Relaxed point defects in CdSc2Te4 (Fd-3m)

Each is one defect in a periodic cell, named by the atoms that it adds and removes. Nearby atoms may have rearranged, and its site needn't be the most stable one. Unless it was free, the lattice is the bulk crystal's, which may come from another functional.

One Cd vacancy (Cd9Sc20Te40), relaxed in r2SCAN+rVV10:
69
Lattice="12.0982 0 0 6.0491 -6.0491 12.0982 -12.0982 -6.0491 -18.1472" pbc="T T T"
Te -5.893 -5.954 -15.218
Te -0.036 -6.082 -15.094
Sc -2.919 -6.044 -15.129
Cd -7.53 -7.551 -13.62
Te -0.107 -8.973 -12.196
Te -2.926 -6.158 -12.201
Sc -0.005 -6.052 -12.217
Te 2.929 -5.951 -12.004
Cd -4.533 -4.538 -10.587
Te -3.12 -9.172 -9.168
Te 0.09 -5.952 -9.229
Te 2.934 -3.109 -9.227
Sc 3.011 -6.033 -9.086
Sc 0.013 -3.035 -9.089
Sc -6.054 -9.071 -8.955
Te 3.123 -8.965 -8.971
Te -6.156 -6.149 -8.976
Cd -1.481 -7.572 -7.552
Te 3.119 -6.148 -6.159
Te -0.104 -2.922 -6.158
Te 6.013 -9.041 -6.078
Sc 6.041 -6.166 -6.054
Sc -0.105 -12.092 -6.044
Te 2.869 -12.003 -5.954
Te 0.156 -9.169 -5.954
Sc 3.13 -9.078 -6.043
Te -3.121 -5.957 -5.953
Te 6.14 -3.178 -5.965
Sc -3.038 -3.04 -6.039
Cd 1.509 -4.538 -4.535
Te 2.869 -9.169 -3.119
Te 6.144 -5.955 -3.123
Te 8.983 -3.18 -3.121
Sc -0.105 -9.08 -3.029
Te -2.989 -9.045 -2.992
Sc -3.019 -6.168 -3.022
Sc 6.063 -3.037 -3.04
Te -0.098 -6.152 -2.915
Te 3.132 -2.927 -2.924
Cd 4.505 -7.571 -1.523
Cd 10.554 -1.502 -1.502
Sc 9.082 -9.069 -0.117
Te -0.094 -8.964 -0.098
Te 9.181 -6.147 -0.1
Te 5.951 -2.922 -0.109
Sc 0.014 -6.036 0.016
Sc 3.03 -2.906 -0.002
Te 3.06 -0.029 -0.032
Te 6.146 -9.17 0.092
Te 2.934 -5.893 0.097
Te 0.095 -3.119 0.098
Cd 7.558 -4.536 1.511
Te 12.189 -5.895 2.94
Te 2.928 -3.117 2.928
Sc 3.011 -6.034 3.014
Sc 12.09 -2.907 3.029
Te 3.128 -8.965 3.127
Te 5.945 -6.152 3.134
Te 9.168 -2.926 3.135
Cd 10.586 -7.561 4.537
Te 3.128 -6.158 5.946
Sc 6.062 -6.039 6.064
Sc 9.06 -3.04 6.062
Te 8.983 -5.965 6.203
Te 6.14 -3.121 6.205
Cd 13.614 -4.535 7.562
Te 6.146 -5.953 8.981
Te 12.004 -6.159 9.172
Sc 9.082 -6.054 9.191
